Relaxed point defects in Sn2CdZnO6 (Ibca)

Each is one defect in a periodic cell, named by the atoms that it adds and removes. Nearby atoms may have rearranged, and its site needn't be the most stable one. Unless it was free, the lattice is the bulk crystal's, which may come from another functional.

Zn in place of one O atom (Cd8O47Sn16Zn9, charge +4), loosely relaxed in r2SCAN:
80
Lattice="-9.8377 0 0 0 -9.9339 0 0 0 10.1556" pbc="T T T"
Cd -2.47 -4.698 0.047
Cd -7.275 -0.378 0.028
Zn -4.932 -7.641 0.21
Zn -0.163 -2.136 0.329
Zn -6.711 -5.462 0.396
O -4.938 -5.849 1.08
O -8.355 -6.504 1.231
O -6.342 -8.696 1.301
O -0.833 -8.325 1.3
O -3.635 -3.379 1.321
O -5.793 -1.562 1.294
O -1.485 -1.075 1.293
O -7.814 -4.016 1.351
O -0.806 -3.663 1.544
O -3.702 -8.606 1.632
O -8.639 -1.232 1.701
Sn -9.338 -4.964 2.513
Sn -5.115 -9.904 2.565
Sn -2.306 -7.524 2.604
Sn -7.249 -2.484 2.597
Sn -2.285 -2.441 2.6
Sn -0.235 -0.039 2.598
Sn -7.413 -7.629 2.669
Sn -4.424 -4.775 2.656
O -1.275 -5.845 2.96
O -3.558 -0.961 3.302
O -8.579 -9.01 3.501
O -6.012 -3.94 3.464
O -3.799 -6.48 3.627
O -8.729 -3.441 3.823
O -1.339 -8.676 3.927
O -5.858 -8.33 3.878
O -8.453 -6.322 3.895
O -0.886 -1.563 3.875
O -6.23 -1.25 3.891
O -3.322 -3.601 3.951
Zn -9.728 -7.611 4.92
Zn -4.879 -2.509 4.87
Cd -2.476 -5.358 5.024
Cd -7.418 -4.729 5.132
Cd -2.365 -0.349 5.134
Cd -7.219 -9.709 5.201
Zn -4.979 -7.501 5.537
Zn -9.794 -2.534 5.458
O -1.086 -6.636 6.246
O -3.436 -8.776 6.283
O -1.586 -3.813 6.277
O -3.88 -1.594 6.348
O -8.296 -1.278 6.345
O -8.774 -8.462 6.411
O -6.505 -6.247 6.384
O -5.919 -3.489 6.359
O -3.861 -6.155 6.746
O -8.764 -3.898 6.838
O -1.086 -1.232 6.823
O -6.033 -8.84 6.893
Sn -0.502 -5.094 7.467
Sn -2.52 -7.524 7.591
Sn -7.287 -2.519 7.569
Sn -2.485 -2.549 7.621
Sn -4.549 -0.076 7.636
Sn -7.42 -7.5 7.714
Sn -5.306 -5.041 7.674
Sn -9.482 -0.072 7.656
O -1.103 -8.797 8.437
O -8.898 -6.168 8.504
O -3.873 -3.851 8.533
O -5.974 -1.255 8.506
O -3.913 -8.439 8.884
O -1.687 -6.208 8.903
O -1.017 -3.521 8.884
O -8.328 -8.811 8.998
O -6.07 -6.57 8.986
O -6.581 -3.904 8.963
O -8.792 -1.651 8.96
O -3.327 -1.243 8.952
Cd -8.743 -4.173 9.546
Zn -9.795 -7.531 9.796
Zn -4.803 -2.472 9.87
Cd -2.396 -9.554 10.14

Zn in place of one O atom (Cd8O47Sn16Zn9, charge +3, atomic moments summing to 0.7 μB), loosely relaxed in r2SCAN:
80
Lattice="-9.8377 0 0 0 -9.9339 0 0 0 10.1556" pbc="T T T"
Zn -4.705 -7.213 0.035
Cd -7.365 -0.3 0.022
Zn -0.004 -2.472 0.292
O -6.017 -1.735 1.131
O -9.026 -6.436 1.155
O -0.967 -8.43 1.272
O -3.473 -6.229 1.295
O -8.362 -3.769 1.265
O -3.907 -3.394 1.258
O -1.557 -1.247 1.278
O -6.508 -8.873 1.739
O -1.151 -3.853 1.659
O -8.735 -1.127 1.7
O -3.84 -8.852 1.799
O -6.118 -6.201 1.771
Sn -7.845 -7.464 2.384
Sn -5.146 -0.442 2.367
Sn -2.323 -7.471 2.505
Sn -4.645 -4.865 2.51
Sn -9.565 -4.895 2.583
Sn -2.406 -2.576 2.587
Sn -7.484 -2.496 2.581
Sn -0.397 -0.092 2.59
Zn -5.203 -7.704 2.724
O -1.205 -6.056 3.394
O -6.092 -3.791 3.393
O -8.792 -8.857 3.49
O -3.744 -1.294 3.454
O -8.44 -6.19 3.826
O -3.429 -3.87 3.847
O -6.412 -1.18 3.802
O -1.526 -8.73 3.872
O -4.093 -6.687 3.878
O -8.865 -3.402 3.872
O -1.019 -1.62 3.873
Zn -4.894 -2.543 4.827
Zn -0.039 -7.493 4.853
Cd -7.319 -9.6 5.06
Cd -2.485 -5.322 5.129
Cd -7.419 -4.663 5.087
Cd -2.427 -0.35 5.122
Zn -0.003 -2.482 5.487
Zn -4.818 -7.381 5.679
O -8.775 -8.388 6.343
O -1.004 -6.527 6.344
O -6.419 -6.163 6.31
O -1.526 -3.754 6.326
O -5.949 -3.398 6.314
O -3.881 -1.572 6.341
O -8.295 -1.197 6.29
O -3.344 -8.725 6.351
O -5.978 -8.755 6.68
O -3.776 -6.091 6.847
O -8.718 -3.812 6.789
O -1.095 -1.13 6.817
Sn -2.391 -7.463 7.626
Sn -7.379 -7.431 7.595
Sn -5.276 -4.91 7.599
Sn -0.347 -4.937 7.63
Sn -7.381 -2.461 7.61
Sn -2.434 -2.477 7.639
Sn -9.442 -0.01 7.63
Sn -4.55 -0.021 7.6
O -8.725 -6.108 8.437
O -6.051 -1.082 8.434
O -1.048 -8.785 8.484
O -3.804 -3.815 8.466
O -3.849 -8.39 8.909
O -5.945 -6.476 8.898
O -1.525 -6.176 8.942
O -6.441 -3.731 8.907
O -1.015 -3.404 8.925
O -8.797 -1.539 8.916
O -3.411 -1.215 8.935
O -8.235 -8.693 8.952
Zn -0.019 -7.447 9.725
Zn -4.908 -2.522 9.729
Cd -2.394 -9.641 10.132
Cd -7.432 -5.249 10.12
Cd -2.484 -4.641 10.149

Zn in place of one Sn atom (Cd8O48Sn15Zn9, charge -2), loosely relaxed in r2SCAN:
80
Lattice="-9.8377 0 0 0 -9.9339 0 0 0 10.1556" pbc="T T T"
Cd -2.514 -9.595 0.046
Cd -7.363 -5.312 0.019
Cd -2.445 -4.622 0.002
Cd -7.336 -0.322 0.033
Zn -4.942 -7.524 0.401
Zn -9.822 -2.475 0.353
O -6.456 -8.667 1.196
O -0.995 -8.385 1.241
O -8.822 -6.518 1.249
O -3.378 -6.157 1.23
O -8.328 -3.754 1.234
O -3.888 -3.416 1.24
O -5.994 -1.667 1.178
O -1.514 -1.222 1.219
O -3.804 -8.76 1.695
O -6.024 -6.077 1.702
O -1.118 -3.815 1.712
O -8.74 -1.145 1.69
Sn -2.486 -7.474 2.527
Sn -9.486 -4.968 2.534
Sn -4.545 -4.968 2.535
Sn -7.331 -2.46 2.513
Sn -2.484 -2.464 2.538
Zn -5.242 -0.001 2.536
Sn -0.346 -0.002 2.532
Sn -7.331 -7.476 2.556
O -8.741 -8.791 3.38
O -1.116 -6.126 3.356
O -6.022 -3.858 3.372
O -3.8 -1.175 3.371
O -1.513 -8.716 3.846
O -3.886 -6.52 3.828
O -8.327 -6.182 3.836
O -3.379 -3.776 3.841
O -8.821 -3.418 3.821
O -0.994 -1.552 3.827
O -5.994 -8.274 3.891
O -6.456 -1.274 3.877
Zn -9.819 -7.464 4.714
Zn -4.937 -2.414 4.666
Cd -7.338 -9.619 5.036
Cd -2.513 -0.342 5.022
Cd -2.444 -5.316 5.065
Cd -7.363 -4.626 5.053
Zn -4.952 -7.451 5.372
Zn -9.826 -2.473 5.385
O -3.396 -8.719 6.3
O -8.813 -8.382 6.325
O -1.01 -6.534 6.324
O -6.46 -6.171 6.325
O -1.523 -3.755 6.311
O -5.932 -3.408 6.323
O -3.903 -1.56 6.338
O -8.325 -1.213 6.305
O -6.033 -8.796 6.799
O -3.807 -6.108 6.774
O -8.73 -3.827 6.771
O -1.122 -1.135 6.767
Sn -7.374 -7.461 7.623
Sn -2.465 -7.458 7.614
Sn -5.276 -4.97 7.612
Sn -0.353 -4.97 7.612
Sn -7.375 -2.48 7.603
Sn -2.465 -2.481 7.61
Sn -9.483 -0.003 7.613
Sn -4.562 -0.002 7.613
O -3.808 -3.83 8.45
O -6.031 -1.145 8.425
O -1.123 -8.806 8.456
O -8.728 -6.112 8.453
O -8.324 -8.727 8.922
O -3.906 -8.375 8.888
O -5.931 -6.531 8.905
O -1.522 -6.185 8.913
O -6.459 -3.769 8.901
O -1.01 -3.408 8.899
O -8.812 -1.557 8.901
O -3.395 -1.218 8.924
Zn -9.824 -7.466 9.839
Zn -4.951 -2.489 9.85

Zn in place of one Sn atom (Cd8O48Sn15Zn9, charge -1, atomic moments summing to 0.9 μB), relaxed in r2SCAN:
80
Lattice="-9.8377 0 0 0 -9.9339 0 0 0 10.1556" pbc="T T T"
Cd -2.505 -9.594 0.038
Cd -7.368 -5.309 0.013
Cd -7.333 -0.308 0.022
Zn -9.826 -2.479 0.347
Zn -4.939 -7.516 0.393
O -6.431 -8.7 1.23
O -1.001 -8.381 1.243
O -8.82 -6.528 1.247
O -3.391 -6.165 1.232
O -8.334 -3.754 1.228
O -3.903 -3.415 1.24
O -6 -1.651 1.171
O -1.515 -1.22 1.218
O -3.802 -8.762 1.706
O -6.034 -6.096 1.707
O -1.124 -3.822 1.707
O -8.736 -1.135 1.682
Sn -2.473 -7.47 2.534
Sn -9.486 -4.97 2.532
Sn -4.565 -4.967 2.533
Sn -7.354 -2.461 2.513
Sn -2.475 -2.47 2.531
Zn -5.216 -0.001 2.533
Sn -0.352 0 2.532
Sn -7.357 -7.476 2.554
O -8.736 -8.801 3.391
O -1.124 -6.115 3.361
O -6.032 -3.842 3.365
O -3.811 -1.183 3.362
O -1.512 -8.717 3.85
O -3.906 -6.522 3.829
O -8.334 -6.184 3.841
O -3.392 -3.77 3.843
O -8.821 -3.412 3.818
O -1.004 -1.555 3.822
O -6.003 -8.287 3.902
O -6.436 -1.253 3.858
Zn -9.824 -7.461 4.724
Zn -4.936 -2.423 4.677
Cd -7.331 -9.633 5.046
Cd -2.506 -0.34 5.029
Cd -2.453 -5.311 5.068
Cd -7.369 -4.627 5.056
Zn -4.947 -7.447 5.398
Zn -9.833 -2.478 5.384
O -3.395 -8.719 6.302
O -8.796 -8.388 6.326
O -1.01 -6.533 6.323
O -6.454 -6.17 6.326
O -1.523 -3.76 6.308
O -5.93 -3.404 6.315
O -3.9 -1.561 6.33
O -8.317 -1.207 6.292
O -6.032 -8.8 6.794
O -3.804 -6.109 6.774
O -8.729 -3.817 6.771
O -1.112 -1.14 6.765
Sn -7.366 -7.458 7.627
Sn -2.462 -7.458 7.615
Sn -5.271 -4.969 7.613
Sn -0.349 -4.968 7.613
Sn -7.368 -2.48 7.6
Sn -2.461 -2.48 7.609
Sn -9.483 -0.004 7.613
Sn -4.554 -0.002 7.611
O -8.727 -6.119 8.45
O -6.032 -1.138 8.429
O -1.113 -8.802 8.456
O -3.805 -3.827 8.45
O -8.315 -8.729 8.934
O -3.903 -8.375 8.894
O -5.93 -6.534 8.91
O -1.521 -6.182 8.915
O -6.454 -3.768 8.898
O -1.012 -3.406 8.9
O -8.798 -1.551 8.902
O -3.394 -1.217 8.921
Zn -9.832 -7.461 9.835
Zn -4.946 -2.488 9.83
Cd -2.454 -4.628 10.154

Sn in place of one O atom (Cd8O47Sn17Zn8, charge +2), loosely relaxed in r2SCAN:
80
Lattice="-9.8377 0 0 0 -9.9339 0 0 0 10.1556" pbc="T T T"
Cd -2.409 -4.698 0.01
Cd -7.244 -0.322 0.058
Zn -4.797 -7.723 0.303
Zn -0.029 -2.062 0.477
Sn -6.649 -5.368 0.65
O -8.752 -6.093 0.88
O -3.579 -6.258 1.107
O -6.226 -8.743 1.317
O -0.865 -8.263 1.258
O -7.942 -3.801 1.339
O -3.65 -3.322 1.263
O -5.821 -1.592 1.334
O -1.456 -1.037 1.346
O -0.84 -3.597 1.538
O -3.634 -8.88 1.71
O -8.613 -1.091 1.773
Sn -2.437 -7.413 2.462
Sn -4.448 -4.853 2.491
Sn -0.227 -9.805 2.608
Sn -9.47 -4.935 2.554
Sn -2.293 -2.437 2.605
Sn -5.105 -0.063 2.608
Sn -7.281 -2.444 2.664
Sn -7.109 -7.456 2.844
O -1.406 -5.777 2.989
O -5.992 -3.941 3.444
O -3.643 -1.138 3.444
O -8.544 -8.822 3.495
O -3.997 -6.514 3.7
O -3.331 -3.704 3.843
O -8.758 -3.381 3.828
O -1.432 -8.589 3.85
O -0.881 -1.484 3.873
O -5.717 -8.579 4.016
O -8.698 -6.167 3.99
O -6.278 -1.299 3.966
Zn -4.833 -2.553 4.801
Zn -9.77 -7.592 4.858
Cd -2.56 -5.406 4.984
Cd -7.402 -4.748 5.095
Cd -2.367 -0.299 5.107
Cd -7.276 -9.706 5.193
Zn -9.798 -2.49 5.423
Zn -4.898 -7.509 5.488
O -1.161 -6.682 6.183
O -1.634 -3.821 6.19
O -3.447 -8.8 6.314
O -3.894 -1.625 6.34
O -8.812 -8.48 6.398
O -6.467 -6.292 6.394
O -5.95 -3.513 6.395
O -8.285 -1.267 6.405
O -3.86 -6.171 6.803
O -8.8 -3.861 6.753
O -1.094 -1.234 6.805
O -6.068 -8.896 6.961
Sn -0.499 -5.121 7.322
Sn -2.512 -7.541 7.602
Sn -7.341 -2.563 7.616
Sn -2.493 -2.577 7.58
Sn -4.564 -0.117 7.64
Sn -7.429 -7.532 7.7
Sn -5.323 -5.058 7.673
Sn -9.49 -0.079 7.67
O -8.857 -6.174 8.281
O -1.112 -8.825 8.425
O -3.927 -3.848 8.539
O -5.971 -1.334 8.552
O -1.591 -6.215 8.815
O -1.052 -3.559 8.766
O -3.902 -8.477 8.888
O -3.304 -1.259 8.93
O -8.35 -8.793 9.018
O -6.734 -4.04 8.969
O -8.814 -1.645 9.009
O -6.055 -6.591 9.105
Cd -8.972 -4.284 9.583
Zn -9.811 -7.432 9.781
Zn -4.735 -2.415 9.927
Cd -2.346 -9.587 10.128

Sn in place of one O atom (Cd8O47Sn17Zn8, charge +4), loosely relaxed in r2SCAN:
80
Lattice="-9.8377 0 0 0 -9.9339 0 0 0 10.1556" pbc="T T T"
Cd -2.424 -4.684 0.009
Cd -7.294 -0.329 0.047
Zn -4.745 -7.666 0.287
Zn -0.178 -2.113 0.385
Sn -6.569 -5.365 0.572
O -0.875 -8.288 1.245
O -8.351 -6.438 1.201
O -3.516 -6.225 1.17
O -6.324 -8.601 1.288
O -7.955 -3.917 1.327
O -3.741 -3.354 1.276
O -5.873 -1.522 1.319
O -1.557 -1.095 1.303
O -0.88 -3.697 1.579
O -3.705 -8.84 1.693
O -8.701 -1.177 1.718
Sn -2.426 -7.429 2.492
Sn -4.463 -4.879 2.547
Sn -0.34 -9.918 2.582
Sn -9.407 -4.944 2.579
Sn -2.359 -2.468 2.596
Sn -7.314 -2.438 2.635
Sn -5.152 -0.007 2.608
Sn -7.429 -7.629 2.681
O -1.171 -5.971 3.19
O -6.008 -3.897 3.423
O -3.713 -1.14 3.433
O -8.681 -8.941 3.494
O -3.946 -6.519 3.743
O -1.479 -8.663 3.833
O -5.91 -8.378 3.886
O -8.363 -6.271 3.878
O -3.338 -3.73 3.862
O -8.753 -3.427 3.851
O -0.941 -1.559 3.853
O -6.333 -1.227 3.927
Zn -9.808 -7.587 4.819
Zn -4.847 -2.495 4.787
Cd -2.507 -5.38 5.023
Cd -7.363 -4.704 5.129
Cd -2.392 -0.329 5.109
Cd -7.277 -9.658 5.208
Zn -9.821 -2.507 5.446
Zn -4.93 -7.464 5.453
O -1.084 -6.661 6.205
O -1.571 -3.814 6.247
O -3.464 -8.769 6.267
O -3.895 -1.605 6.339
O -8.798 -8.425 6.394
O -6.482 -6.228 6.445
O -5.92 -3.474 6.396
O -8.294 -1.267 6.359
O -3.842 -6.151 6.767
O -8.747 -3.89 6.846
O -1.089 -1.224 6.793
O -6.052 -8.84 6.919
Sn -0.484 -5.123 7.408
Sn -2.512 -7.535 7.567
Sn -7.29 -2.506 7.585
Sn -2.487 -2.547 7.588
Sn -9.484 -0.066 7.635
Sn -4.559 -0.079 7.62
Sn -7.416 -7.501 7.721
Sn -5.267 -5.024 7.659
O -1.111 -8.82 8.405
O -8.845 -6.15 8.5
O -3.88 -3.829 8.529
O -5.97 -1.28 8.542
O -1.61 -6.215 8.815
O -3.899 -8.447 8.865
O -1.038 -3.496 8.85
O -3.32 -1.235 8.923
O -8.338 -8.802 8.991
O -6.605 -3.988 9.038
O -8.794 -1.651 8.978
O -5.989 -6.56 9.106
Cd -8.846 -4.122 9.496
Zn -0.011 -7.514 9.742
Zn -4.743 -2.388 9.913
Cd -2.381 -9.566 10.111

Sn in place of one O atom (Cd8O47Sn17Zn8, charge +6), loosely relaxed in r2SCAN:
80
Lattice="-9.8377 0 0 0 -9.9339 0 0 0 10.1556" pbc="T T T"
Cd -2.453 -4.682 0.021
Sn -7.13 -5.496 0.149
Zn -4.72 -7.662 0.357
Zn -0.618 -2.201 0.554
O -8.587 -6.524 1.203
O -3.372 -6.308 1.189
O -8.053 -3.95 1.233
O -6.31 -8.633 1.268
O -0.905 -8.365 1.309
O -5.968 -1.548 1.279
O -3.884 -3.457 1.373
O -8.921 -1.227 1.521
O -1.794 -1.072 1.52
O -3.707 -8.869 1.76
O -1.069 -3.765 1.789
O -6.129 -5.802 1.961
Sn -4.339 -5.116 2.524
Sn -7.517 -2.329 2.459
Sn -2.371 -7.525 2.574
Sn -9.453 -5.001 2.583
Sn -5.177 -0.041 2.589
Sn -0.354 -0.011 2.635
Sn -7.311 -7.546 2.665
Sn -2.523 -2.516 2.757
O -8.574 -8.984 3.349
O -1.134 -6.057 3.342
O -3.796 -1.137 3.579
O -3.824 -6.609 3.836
O -8.607 -3.479 3.762
O -1.389 -8.707 3.933
O -5.847 -8.431 3.882
O -8.332 -6.271 3.886
O -0.963 -1.663 3.925
O -6.394 -1.421 3.861
O -3.694 -3.792 3.969
Zn -9.781 -7.51 4.798
Zn -4.854 -2.348 4.918
Cd -7.258 -9.625 5.111
Cd -2.467 -5.304 5.104
Cd -7.448 -4.723 5.196
Cd -2.362 -0.305 5.176
Zn -4.829 -7.505 5.472
Zn -0.008 -2.461 5.509
O -8.31 -1.207 6.184
O -3.369 -8.709 6.335
O -0.98 -6.587 6.286
O -5.905 -3.453 6.289
O -8.738 -8.348 6.352
O -6.402 -6.17 6.441
O -1.539 -3.801 6.422
O -3.862 -1.541 6.43
O -3.77 -6.106 6.827
O -1.066 -1.172 6.845
O -5.995 -8.82 6.875
O -8.73 -3.779 6.854
Sn -7.179 -2.319 7.417
Sn -0.343 -5.101 7.498
Sn -9.459 -9.888 7.579
Sn -2.425 -7.457 7.632
Sn -4.483 -9.914 7.682
Sn -7.334 -7.481 7.656
Sn -5.207 -4.966 7.656
Sn -2.462 -2.462 7.677
O -1.065 -8.763 8.456
O -5.902 -1.211 8.51
O -3.848 -3.784 8.561
O -8.57 -5.928 8.653
O -8.613 -1.435 8.77
O -3.833 -8.357 8.911
O -1.423 -6.145 8.901
O -8.318 -8.642 8.97
O -6.532 -3.904 9.012
O -3.329 -1.191 9.018
O -5.903 -6.542 9.133
O -1.089 -3.249 9.079
Cd -8.791 -3.482 9.366
Zn -9.818 -7.502 9.856
Zn -4.809 -2.427 9.903
Cd -7.296 -0.231 10.138
Cd -2.352 -9.545 10.152

Sn in place of one O atom (Cd8O47Sn17Zn8, charge +5, atomic moments summing to 0.7 μB), loosely relaxed in r2SCAN:
80
Lattice="-9.8377 0 0 0 -9.9339 0 0 0 10.1556" pbc="T T T"
Cd -2.353 -9.547 -0.001
Cd -2.452 -4.677 0.03
Sn -7.138 -5.504 0.144
Zn -4.727 -7.653 0.357
Zn -0.6 -2.203 0.558
O -8.602 -6.534 1.199
O -3.391 -6.293 1.203
O -8.055 -3.958 1.238
O -6.31 -8.637 1.262
O -0.91 -8.363 1.311
O -5.953 -1.542 1.277
O -3.884 -3.45 1.376
O -8.907 -1.234 1.535
O -1.786 -1.073 1.516
O -3.707 -8.862 1.757
O -1.073 -3.763 1.789
O -6.147 -5.824 1.96
Sn -4.377 -5.097 2.542
Sn -7.492 -2.353 2.471
Sn -2.377 -7.515 2.576
Sn -9.457 -5.004 2.581
Sn -5.178 -0.037 2.589
Sn -0.349 -0.011 2.636
Sn -7.313 -7.547 2.66
Sn -2.52 -2.515 2.759
O -1.141 -6.056 3.346
O -8.573 -8.983 3.351
O -3.789 -1.129 3.578
O -3.826 -6.604 3.842
O -8.63 -3.479 3.772
O -1.39 -8.704 3.932
O -5.846 -8.426 3.883
O -8.337 -6.275 3.889
O -0.961 -1.651 3.926
O -6.386 -1.402 3.866
O -3.685 -3.782 3.981
Zn -9.782 -7.506 4.795
Zn -4.854 -2.348 4.911
Cd -7.258 -9.624 5.109
Cd -2.464 -5.298 5.102
Cd -7.432 -4.719 5.178
Cd -2.362 -0.303 5.176
Zn -4.833 -7.497 5.468
Zn -0.004 -2.471 5.499
O -8.312 -1.207 6.184
O -3.371 -8.706 6.335
O -8.743 -8.354 6.349
O -0.983 -6.591 6.289
O -5.895 -3.453 6.283
O -6.394 -6.175 6.432
O -1.536 -3.797 6.42
O -3.863 -1.537 6.428
O -3.761 -6.102 6.83
O -8.721 -3.783 6.847
O -1.066 -1.173 6.841
O -5.995 -8.822 6.871
Sn -7.177 -2.323 7.412
Sn -0.339 -5.101 7.498
Sn -9.458 -9.892 7.581
Sn -2.424 -7.455 7.634
Sn -4.484 -9.914 7.683
Sn -7.337 -7.484 7.652
Sn -5.202 -4.965 7.655
Sn -2.464 -2.46 7.677
O -1.066 -8.765 8.458
O -5.904 -1.208 8.509
O -8.563 -5.949 8.633
O -3.843 -3.781 8.562
O -8.618 -1.44 8.772
O -3.832 -8.356 8.914
O -1.424 -6.147 8.907
O -8.319 -8.653 8.968
O -6.528 -3.906 9
O -3.332 -1.188 9.019
O -5.897 -6.545 9.123
O -1.097 -3.244 9.077
Cd -8.792 -3.495 9.367
Zn -9.817 -7.503 9.857
Zn -4.811 -2.429 9.908
Cd -7.301 -0.24 10.144

Sn in place of one Cd atom (Cd7O48Sn17Zn8, charge +2), loosely relaxed in r2SCAN:
80
Lattice="-9.8377 0 0 0 -9.9339 0 0 0 10.1556" pbc="T T T"
Zn -4.846 -7.515 0.338
Zn -0.054 -2.43 0.299
O -8.707 -6.493 1.12
O -6.395 -8.693 1.222
O -3.428 -6.2 1.225
O -8.186 -3.879 1.152
O -5.921 -1.554 1.245
O -1.517 -1.197 1.236
O -0.989 -8.361 1.259
O -3.866 -3.398 1.251
O -6.113 -5.976 1.578
O -3.78 -8.808 1.71
O -1.04 -3.796 1.652
O -8.722 -1.217 1.671
Sn -7.336 -7.475 2.55
Sn -2.452 -7.457 2.542
Sn -9.478 -4.956 2.54
Sn -4.539 -4.942 2.527
Sn -7.337 -2.492 2.524
Sn -2.427 -2.48 2.545
Sn -5.241 -0.014 2.55
Sn -0.331 -0.018 2.535
O -8.693 -8.808 3.338
O -1.096 -6.104 3.345
O -6.006 -3.835 3.392
O -3.781 -1.148 3.382
O -1.487 -8.709 3.849
O -5.918 -8.362 3.828
O -3.917 -6.512 3.808
O -8.296 -6.185 3.786
O -3.363 -3.755 3.837
O -8.784 -3.414 3.768
O -0.988 -1.565 3.831
O -6.42 -1.218 3.841
Zn -0.005 -7.456 4.735
Zn -4.898 -2.481 4.743
Cd -7.374 -9.611 5.075
Cd -2.454 -5.314 5.075
Cd -7.376 -4.641 5.076
Cd -2.455 -0.323 5.075
Zn -4.906 -7.455 5.418
Zn -0.013 -2.478 5.41
O -3.423 -8.708 6.302
O -8.83 -8.36 6.324
O -0.993 -6.511 6.343
O -1.547 -3.754 6.314
O -3.923 -1.564 6.319
O -8.327 -1.215 6.309
O -6.452 -6.185 6.362
O -5.967 -3.415 6.383
O -6.057 -8.808 6.814
O -3.813 -6.1 6.806
O -8.744 -3.829 6.758
O -1.129 -1.146 6.768
Sn -7.412 -7.472 7.603
Sn -2.459 -7.456 7.609
Sn -5.272 -4.956 7.611
Sn -0.371 -4.939 7.624
Sn -7.411 -2.49 7.627
Sn -2.484 -2.479 7.605
Sn -9.507 -0.013 7.602
Sn -4.58 -0.016 7.614
O -1.133 -8.809 8.442
O -3.87 -3.797 8.497
O -6.025 -1.215 8.479
O -8.632 -5.97 8.568
O -8.355 -8.691 8.929
O -3.921 -8.36 8.893
O -1.479 -6.201 8.927
O -1.045 -3.398 8.9
O -8.827 -1.552 8.905
O -3.393 -1.196 8.913
O -6.038 -6.497 9.028
O -6.56 -3.874 8.999
Zn -0.065 -7.518 9.814
Zn -4.859 -2.43 9.851
Sn -7.371 -5.352 10.149
Cd -2.457 -9.595 10.154
Cd -2.456 -4.65 10.152
Cd -7.374 -0.321 10.152

Sn in place of one Zn atom (Cd8O48Sn17Zn7, charge +2), loosely relaxed in r2SCAN:
80
Lattice="-9.8377 0 0 0 -9.9339 0 0 0 10.1556" pbc="T T T"
Cd -2.458 -9.611 -0.001
Zn -4.919 -7.448 0.322
Zn 0 -2.482 0.313
O -6.442 -8.717 1.224
O -3.396 -6.182 1.225
O -8.338 -3.725 1.21
O -3.907 -3.406 1.238
O -5.931 -1.56 1.238
O -1.501 -1.24 1.209
O -1.023 -8.381 1.299
O -8.817 -6.519 1.296
O -3.805 -8.803 1.702
O -6.034 -6.095 1.7
O -1.151 -3.862 1.715
O -8.686 -1.102 1.714
Sn -2.505 -7.456 2.527
Sn -7.333 -7.443 2.526
Sn -9.483 -4.921 2.511
Sn -4.566 -4.949 2.523
Sn -7.362 -2.481 2.519
Sn -2.476 -2.484 2.519
Sn -5.273 -0.016 2.522
Sn -0.354 -0.045 2.512
O -8.769 -8.757 3.423
O -1.068 -6.143 3.423
O -6.05 -3.844 3.361
O -3.788 -1.123 3.36
O -5.946 -8.375 3.822
O -3.891 -6.524 3.822
O -3.414 -3.736 3.836
O -8.822 -3.421 3.816
O -1.015 -1.544 3.816
O -6.422 -1.229 3.835
O -1.5 -8.675 3.92
O -8.337 -6.224 3.919
Sn 0.001 -7.45 4.717
Zn -4.919 -2.483 4.74
Cd -7.294 -9.648 5.113
Cd -2.542 -5.251 5.113
Cd -7.358 -4.594 5.083
Cd -2.482 -0.37 5.082
Zn -4.919 -7.449 5.419
Zn -0.001 -2.482 5.416
O -3.392 -8.726 6.309
O -8.837 -8.363 6.261
O -1 -6.536 6.26
O -6.445 -6.173 6.308
O -1.509 -3.769 6.323
O -5.927 -3.395 6.327
O -3.91 -1.569 6.327
O -8.329 -1.195 6.323
O -6.028 -8.779 6.785
O -3.809 -6.117 6.785
O -8.718 -3.813 6.774
O -1.12 -1.151 6.772
Sn -2.504 -7.467 7.645
Sn -7.334 -7.432 7.645
Sn -5.27 -4.951 7.617
Sn -0.335 -4.926 7.644
Sn -7.369 -2.477 7.619
Sn -2.468 -2.487 7.619
Sn -9.502 -0.039 7.644
Sn -4.566 -0.013 7.617
O -3.8 -3.831 8.448
O -6.037 -1.133 8.447
O -1.107 -8.783 8.453
O -8.731 -6.119 8.453
O -8.32 -8.724 8.869
O -3.913 -8.385 8.917
O -5.925 -6.512 8.916
O -1.517 -6.175 8.868
O -6.437 -3.746 8.923
O -1.018 -3.4 8.917
O -8.819 -1.565 8.916
O -3.4 -1.218 8.923
Zn 0.001 -7.45 9.809
Zn -4.918 -2.483 9.812
Cd -2.471 -4.638 10.135
Cd -7.365 -0.327 10.134
Cd -7.381 -5.286 10.154
